Relaxed surfaces of BaRuO3 (P63/mmc)

Miller indices refer to the conventional cell with roughly a = 5.7 Å, c = 9.6 Å. A slab's termination, or an adsorbate's site, needn't be the most stable one. Unless it was free, the lattice is the bulk crystal's, which may come from another functional.

A (10-10) slab (12 Ba, 36 O and 12 Ru atoms), relaxed in r2SCAN:
60
Lattice="5.7476 0 0 0 9.5391 0 0 0 30.7328" pbc="T T F"
O 2.874 4.612 8.163
Ba 0 5.047 8.179
O 1.546 7.069 8.858
O 4.202 7.069 8.858
O 0 2.535 9.628
Ru 2.874 5.823 9.599
Ru 2.874 8.378 9.622
Ba 2.874 2.426 9.714
O 1.476 0.053 10.225
O 4.272 0.053 10.225
O 1.423 4.815 10.54
O 4.325 4.815 10.54
Ru 0 1.072 11.057
Ba 0 7.213 11.226
O 2.874 7.219 11.155
Ru 0 3.645 11.295
O 1.335 2.307 11.948
O 4.412 2.307 11.948
O 0 9.463 12.753
Ba 2.874 0.045 12.862
O 0 4.657 12.992
Ba 2.874 4.808 12.964
O 1.329 7.113 13.766
O 4.418 7.113 13.766
Ba 0 2.364 14.531
Ru 0 8.435 14.477
Ru 0 5.849 14.574
O 2.874 2.455 14.676
O 1.432 0.023 15.257
O 4.316 0.023 15.257
O 1.442 4.793 15.476
O 4.305 4.793 15.476
O 0 7.225 16.057
Ru 2.874 1.079 16.159
Ba 2.874 7.134 16.202
Ru 2.874 3.666 16.256
O 1.545 2.343 16.967
O 4.203 2.343 16.967
O 2.874 9.427 17.742
Ba 0 0.038 17.769
Ba 0 4.814 17.872
O 2.874 4.693 17.98
O 1.538 7.076 18.785
O 4.209 7.076 18.785
Ru 2.874 8.414 19.438
Ba 2.874 2.443 19.507
O 0 2.45 19.579
Ru 2.874 5.842 19.676
O 1.451 0.045 20.193
O 4.297 0.045 20.193
O 1.398 4.822 20.508
O 4.35 4.822 20.508
Ba 0 7.195 21.019
Ru 0 1.054 21.134
Ru 0 3.609 21.111
O 2.874 7.305 21.106
O 1.328 2.3 21.875
O 4.42 2.3 21.875
Ba 2.874 0.277 22.555
O 0 9.381 22.571

A (10-10) slab (12 Ba, 36 O and 12 Ru atoms), relaxed in r2SCAN with the first 20 atoms held:
60
Lattice="5.7476 0 0 0 9.5391 0 0 0 29.8417" pbc="T T F"
O 0 0 12.878
Ba 2.874 0 12.878
O 0 4.77 12.878
Ba 2.874 4.77 12.878
O 1.33 7.154 13.769
O 4.417 7.154 13.769
Ba 0 2.385 14.537
Ru 0 5.869 14.537
Ru 0 8.44 14.537
O 2.874 2.385 14.66
O 1.437 0 15.366
O 4.311 0 15.366
O 1.437 4.77 15.366
O 4.311 4.77 15.366
O 0 7.154 16.073
Ru 2.874 1.099 16.196
Ru 2.874 3.67 16.196
Ba 2.874 7.154 16.196
O 1.543 2.385 16.964
O 4.204 2.385 16.964
O 2.874 0.138 8.077
O 2.874 4.632 8.078
Ba 0 4.993 8.173
Ba 0 9.315 8.173
O 1.504 7.154 8.728
O 4.244 7.154 8.728
Ru 2.874 5.867 9.502
Ru 2.874 8.442 9.502
O 0 2.385 9.587
Ba 2.874 2.384 9.688
O 1.412 4.813 10.413
O 4.335 4.813 10.413
O 1.412 9.496 10.413
O 4.335 9.496 10.413
O 2.874 7.154 11.058
Ru 0 1.123 11.23
Ru 0 3.647 11.23
Ba 0 7.154 11.314
O 1.348 2.385 12.002
O 4.4 2.385 12.002
O 2.874 0.002 17.847
Ba 0 4.83 17.794
O 2.874 4.769 17.848
Ba 0 9.481 17.794
O 1.533 7.155 18.781
O 4.214 7.155 18.781
O 0 2.386 19.482
Ba 2.874 2.386 19.601
Ru 2.874 5.858 19.563
Ru 2.874 8.452 19.562
O 1.385 4.838 20.336
O 4.362 4.838 20.336
O 1.385 9.473 20.335
O 4.362 9.473 20.335
Ru 0 1.175 21
Ru 0 3.597 21.001
Ba 0 7.155 21.03
O 2.874 7.155 21.048
O 1.306 2.386 21.783
O 4.441 2.386 21.783

A (10-11) slab (12 Ba, 36 O and 12 Ru atoms, net moment 0.1 μB), relaxed in r2SCAN with the first 24 atoms held:
60
Lattice="5.7476 0 0 2.8738 10.7597 0 0 0 29.0388" pbc="T T F"
Ba 2.874 1.926 12.313
O 5.748 1.926 12.313
O 4.311 7.306 12.313
O 7.185 7.306 12.313
Ba 2.874 9.804 12.681
O 5.748 9.747 12.79
Ru 5.748 7.896 13.557
O 1.33 3.628 14.206
O 4.417 3.628 14.206
Ru 5.748 2.133 14.292
O 1.437 0.774 14.519
O 4.311 0.774 14.519
Ba 2.874 6.154 14.519
O 5.748 6.154 14.519
Ru 5.748 10.176 14.746
O 4.417 8.681 14.833
O 7.078 8.681 14.833
Ru 5.748 4.412 15.482
O 5.748 2.562 16.249
Ba 2.874 2.505 16.358
O 1.437 5.003 16.726
O 4.311 5.003 16.726
Ba 2.874 10.383 16.726
O 5.748 10.383 16.726
O 6.899 9.567 8.128
Ba 2.785 1.168 8.401
O 5.571 1.17 8.389
Ru 8.305 10.041 9.201
O 4.226 5.867 9.868
O 7.282 5.893 9.862
O 1.497 3.012 10.01
O 4.244 3.044 10.034
Ru 2.876 4.439 10.021
Ba 5.724 8.089 10.007
O 2.978 8.387 10.08
Ru 5.743 1.765 10.25
O 1.243 0.202 10.341
O 4.39 0.327 10.457
Ru 2.875 6.658 11.069
O 2.85 4.785 11.916
Ba 5.745 4.758 11.915
Ba 5.742 7.503 17.026
O 2.859 7.406 17.206
Ru 2.862 5.581 18.005
O 1.501 1.281 18.559
Ru 5.766 10.604 18.706
O 4.218 1.365 18.762
O 2.88 3.808 18.903
Ba 5.714 3.915 18.86
O 4.337 9.196 18.855
O 7.194 9.237 18.911
Ru 2.874 7.856 19.192
O 4.225 6.371 19.269
O 7.254 6.392 19.266
Ru 2.623 2.109 19.892
Ba 5.744 0.183 20.645
O 2.771 0.187 20.691
Ba 5.734 7.949 20.807
O 1.278 2.676 20.975
O 2.903 8.299 21.037

A (11-22) slab (20 Ba, 60 O and 20 Ru atoms), relaxed in r2SCAN:
100
Lattice="9.9552 0 0 0 11.1369 0 0 0 28.1076" pbc="T T F"
O 0.194 9.725 7.896
O 0.699 1.391 8.131
O 4.1 6.803 8.069
Ba 0.147 4.039 8.197
O 4.975 4.237 8.406
Ru 1.522 10.68 8.607
Ru 3.395 5.077 8.73
Ba 8.292 0.345 9.129
O 7.728 3.148 9.125
O 1.701 6.204 9.104
Ba 6.547 6.177 9.143
O 3.141 0.65 9.154
O 2.426 3.466 9.28
O 7.467 8.772 9.269
O 2.408 9.066 9.345
Ru 3.243 7.321 9.675
Ru 1.653 1.697 9.833
Ba 4.98 2.416 10.225
O 8.99 5.364 10.364
Ba 0.009 8.155 10.358
O 0.809 11.069 10.35
O 0.084 2.702 10.543
O 4.939 7.999 10.463
O 5.898 10.914 10.459
Ru 8.262 3.531 10.887
Ru 6.611 9.07 10.88
O 6.703 4.642 11.493
O 2.534 1.859 11.608
O 7.497 1.851 11.584
O 2.482 7.321 11.625
Ba 3.352 10.216 11.55
O 8.135 10.214 11.582
Ba 1.623 4.664 11.699
O 7.4 7.418 11.652
Ru 8.239 5.739 12.232
Ru 6.626 0.187 12.266
O 9.008 3.988 12.746
O 5.831 9.552 12.736
O 4.984 1.145 12.818
O 9.92 6.676 12.827
Ba 9.919 1.175 12.869
O 4.068 3.883 12.894
Ba 4.947 6.801 12.943
O 0.871 9.377 12.902
Ru 3.315 2.09 13.394
Ru 1.631 7.611 13.407
O 2.465 0.377 14.016
O 7.439 5.932 14.035
O 7.44 0.396 14.082
O 1.75 3.164 14.058
Ba 6.583 3.164 14.059
O 2.466 5.95 14.101
O 3.159 8.732 14.058
Ba 8.282 8.732 14.059
Ru 3.314 4.237 14.723
Ru 1.631 9.854 14.71
O 4.067 2.445 15.224
Ba 9.919 5.153 15.248
O 0.871 8.088 15.216
Ba 4.947 10.663 15.174
O 4.983 5.182 15.3
O 9.919 10.788 15.291
O 9.008 2.339 15.371
O 5.83 7.912 15.381
Ru 8.239 0.589 15.885
Ru 6.626 6.14 15.851
Ba 1.623 1.664 16.419
O 2.532 4.469 16.509
O 7.497 4.477 16.533
O 8.135 7.25 16.534
O 7.4 10.047 16.464
O 2.483 10.144 16.492
O 6.703 1.685 16.623
Ba 3.352 7.248 16.567
Ru 8.262 2.797 17.23
Ru 6.611 8.394 17.237
O 0.083 3.626 17.575
O 5.899 6.551 17.659
O 4.939 9.465 17.655
O 8.989 0.963 17.753
O 0.808 6.395 17.767
Ba 0.009 9.309 17.758
Ba 4.98 3.912 17.893
Ru 1.653 4.631 18.285
Ru 3.243 10.143 18.441
O 2.426 2.861 18.837
O 2.408 8.399 18.771
O 7.468 8.692 18.848
O 1.7 0.123 19.013
Ba 6.547 0.15 18.974
O 7.727 3.179 18.992
O 3.141 5.678 18.963
Ba 8.292 5.983 18.988
Ru 3.395 1.25 19.388
Ru 1.522 6.785 19.51
O 4.974 2.089 19.712
Ba 0.146 2.289 19.921
O 0.699 4.937 19.987
O 4.099 10.661 20.049
O 0.194 7.74 20.222

A (10-12) slab (12 Ba, 36 O and 12 Ru atoms, net moment 0.6 μB), relaxed in r2SCAN:
60
Lattice="5.7476 0 0 0 13.7877 0 0 0 26.1314" pbc="T T F"
O 2.913 1.285 7.478
Ru 2.927 2.907 8.095
O 4.63 8.382 8.106
O 4.239 4.286 8.444
O 1.593 4.253 8.473
Ba 0.072 10.62 9.13
O 3.068 10.605 9.167
Ru 3.22 8.471 9.254
Ba 0.081 6.38 9.43
O 2.813 6.595 9.547
O 5.696 13.447 9.723
Ba 2.902 13.546 9.829
Ru 2.935 4.592 9.909
O 2.936 2.512 10.045
Ba 0.047 2.499 10.242
O 1.625 8.902 10.583
O 4.234 9.005 10.816
Ru 2.849 10.377 11.135
O 1.507 4.744 11.33
O 4.404 4.753 11.274
O 1.359 11.675 11.312
O 4.253 11.75 11.479
Ru 5.737 13.073 11.605
O 1.37 0.705 11.983
O 4.425 0.753 12.04
Ba 2.867 7.057 12.397
O 0.033 6.953 12.491
Ru 0.052 4.973 12.662
O 0.064 3.006 13.066
Ba 2.93 3.006 13.066
O 2.728 9.9 13.066
Ba 5.735 9.9 13.066
Ru 0.052 1.038 13.469
O 0.033 12.846 13.641
Ba 2.867 12.742 13.734
O 1.37 5.306 14.148
O 4.425 5.259 14.092
Ru 5.737 6.726 14.526
O 4.253 8.049 14.652
O 1.507 1.267 14.802
O 1.359 8.125 14.819
O 4.404 1.258 14.858
Ru 2.849 9.423 14.996
O 4.234 10.795 15.316
O 1.625 10.897 15.548
Ba 0.047 3.513 15.89
O 2.936 3.5 16.087
Ru 2.935 1.42 16.222
Ba 2.902 6.253 16.302
O 5.696 6.352 16.408
O 2.813 13.204 16.585
Ba 0.081 13.42 16.701
Ru 3.22 11.328 16.878
Ba 0.072 9.179 17.001
O 3.068 9.194 16.964
O 4.239 1.725 17.688
O 1.593 1.758 17.658
Ru 2.927 3.105 18.037
O 4.63 11.417 18.025
O 2.913 4.727 18.654
